Relaxed crystal structures

Fe2AsS3 (Pm), relaxed in r2SCAN:
{"group": "Pm", "cell": {"a": 4.624, "b": 3.323, "c": 5.554, "beta": 91.87}, "sites": [["Fe", "1a", 0, 0, 0], ["Fe", "1b", 0.4836, 0.5, 0.5127], ["As", "1a", 0.7996, 0, 0.3737], ["S", "1a", 0.1857, 0, 0.637], ["S", "1b", 0.2902, 0.5, 0.1315], ["S", "1b", 0.6986, 0.5, 0.8805]]}

Ti4Fe2As3 (Amm2), relaxed in r2SCAN:
{"group": "Amm2", "cell": {"a": 3.494, "b": 11.382, "c": 6.628}, "sites": [["Ti", "2a", 0, 0, 0], ["Ti", "2b", 0.5, 0, 0.3432], ["Ti", "4d", 0, 0.2026, 0.3871], ["Fe", "4e", 0.5, 0.1288, 0.72], ["As", "2a", 0, 0, 0.6088], ["As", "4e", 0.5, 0.1681, 0.0885]]}

CrFe3As4 (Pm), relaxed in r2SCAN:
{"group": "Pm", "cell": {"a": 5.532, "b": 3.465, "c": 6.203, "beta": 89.55}, "sites": [["Cr", "1a", 0, 0, 0], ["Fe", "1a", 0.4987, 0, 0.9193], ["Fe", "1b", 0.488, 0.5, 0.5073], ["Fe", "1b", 0.9912, 0.5, 0.4128], ["As", "1a", 0.2012, 0, 0.6312], ["As", "1a", 0.7047, 0, 0.2942], ["As", "1b", 0.2939, 0.5, 0.14], ["As", "1b", 0.7827, 0.5, 0.7858]]}

Ni4FeS4 (I-42m), relaxed in r2SCAN:
{"group": "I-42m", "cell": {"a": 5.131, "c": 10.215}, "sites": [["Ni", "4c", 0, 0.5, 0], ["Ni", "4e", 0, 0, 0.2513], ["Fe", "2a", 0, 0, 0], ["S", "8i", 0.2495, 0.2495, 0.3738]]}

Ni4FeS4 (P4mm), relaxed in r2SCAN:
{"group": "P4mm", "cell": {"a": 5, "c": 5.498}, "sites": [["Ni", "4d", 0.2485, 0.2485, 0], ["Fe", "1a", 0, 0, 0.6619], ["S", "1a", 0, 0, 0.2521], ["S", "1b", 0.5, 0.5, 0.2454], ["S", "2c", 0.5, 0, 0.7335]]}
